Relaxed structures: Cu(001) on MgF2(110) (rutile structure)

The metal film is strained to fit the substrate, and the learned potential PET-MAD placed it. DFT then relaxed the substrate's upper half and the film's two nearest planes, with the rest of the film rigid.

The substrate's slab alone (48 F and 24 Mg atoms), relaxed in r2SCAN+rVV10:
72
Lattice="-6.5114 6.0764 0 -6.5114 -6.0764 0 0 0 27.5144" pbc="T T F"
F -9.766 -0.004 5.5
F -3.255 -0.004 5.5
F -9.766 3.034 5.5
F -3.255 3.034 5.5
Mg -9.764 -1.523 6.635
Mg -3.253 -1.523 6.635
Mg -9.764 1.515 6.635
Mg -3.253 1.515 6.635
F -7.736 -4.56 6.669
F -5.281 -4.56 6.673
F -7.736 -1.522 6.669
F -5.281 -1.522 6.673
F -7.736 1.516 6.669
F -5.281 1.516 6.673
F -7.736 4.554 6.669
F -5.281 4.554 6.673
Mg -6.509 -3.041 6.85
Mg -6.509 -0.003 6.85
Mg -6.509 3.035 6.85
Mg -6.509 6.073 6.85
F -9.765 -0.002 8.052
F -3.253 -0.002 8.052
F -9.765 3.036 8.052
F -3.253 3.036 8.052
F -6.511 -3.039 8.767
F -6.511 -0.001 8.767
F -6.511 3.038 8.767
F -6.511 6.076 8.767
Mg -6.511 -4.557 10.04
Mg -3.256 -3.038 10.04
F -11.052 -1.519 10.04
F -8.483 -1.519 10.04
Mg -6.511 -1.519 10.04
F -4.54 -1.519 10.04
F -1.971 -1.519 10.04
Mg -9.767 0 10.04
Mg -3.256 0 10.04
F -11.052 1.519 10.04
F -8.483 1.519 10.04
Mg -6.511 1.519 10.04
F -4.54 1.519 10.04
F -1.971 1.519 10.04
Mg -3.256 3.038 10.04
Mg -6.511 4.557 10.04
F -6.511 -3.039 11.314
F -6.511 0 11.314
F 0 0 11.314
F -6.511 3.038 11.314
F -9.765 -0.002 12.028
F -3.253 -0.002 12.028
F -9.765 3.036 12.028
F -3.253 3.036 12.028
Mg -6.507 -3.041 13.231
Mg -6.507 -0.003 13.231
Mg -6.507 3.035 13.231
Mg -6.507 6.073 13.231
F -7.735 -4.56 13.411
F -5.28 -4.56 13.408
Mg -9.763 -1.523 13.445
F -7.735 -1.522 13.411
F -5.28 -1.522 13.408
Mg -3.252 -1.523 13.445
Mg -9.763 1.515 13.445
F -7.735 1.516 13.411
F -5.28 1.516 13.408
Mg -3.252 1.515 13.445
F -7.735 4.554 13.411
F -5.28 4.554 13.408
F -9.764 -0.004 14.579
F -3.253 -0.004 14.579
F -9.764 3.034 14.579
F -3.253 3.034 14.579

The strained film alone (52 Cu atoms), relaxed in r2SCAN+rVV10:
52
Lattice="-6.5114 6.0764 0 -6.5114 -6.0764 0 0 0 27.5144" pbc="T T F"
Cu -6.23 -5.747 16.605
Cu -6.731 -3.409 16.605
Cu -4.226 -2.942 16.605
Cu -9.736 -1.54 16.605
Cu -7.232 -1.072 16.605
Cu -4.727 -0.605 16.605
Cu -2.223 -0.138 16.605
Cu -10.237 0.797 16.605
Cu -7.732 1.265 16.605
Cu -5.228 1.732 16.605
Cu -2.724 2.2 16.605
Cu -8.233 3.602 16.605
Cu -5.729 4.069 16.605
Cu -7.732 -4.812 18.392
Cu -5.228 -4.344 18.392
Cu -8.233 -2.475 18.392
Cu -5.729 -2.007 18.392
Cu -3.224 -1.54 18.392
Cu -11.239 -0.605 18.392
Cu -8.734 -0.138 18.392
Cu -6.23 0.33 18.392
Cu -3.725 0.797 18.392
Cu -9.235 2.199 18.392
Cu -6.731 2.667 18.392
Cu -4.226 3.134 18.392
Cu -7.232 5.004 18.392
Cu -6.23 -5.746 20.243
Cu -6.731 -3.409 20.243
Cu -4.227 -2.941 20.243
Cu -9.736 -1.539 20.243
Cu -7.232 -1.072 20.243
Cu -4.727 -0.604 20.243
Cu -2.223 -0.137 20.243
Cu -10.237 0.798 20.243
Cu -7.733 1.265 20.243
Cu -5.228 1.733 20.243
Cu -2.724 2.2 20.243
Cu -8.234 3.602 20.243
Cu -5.729 4.07 20.243
Cu -7.733 -4.811 22.024
Cu -5.228 -4.344 22.024
Cu -8.234 -2.474 22.024
Cu -5.729 -2.007 22.024
Cu -3.225 -1.539 22.024
Cu -11.239 -0.605 22.024
Cu -8.734 -0.137 22.024
Cu -6.23 0.33 22.024
Cu -3.726 0.798 22.024
Cu -9.235 2.2 22.024
Cu -6.731 2.667 22.024
Cu -4.227 3.135 22.024
Cu -7.232 5.004 22.024
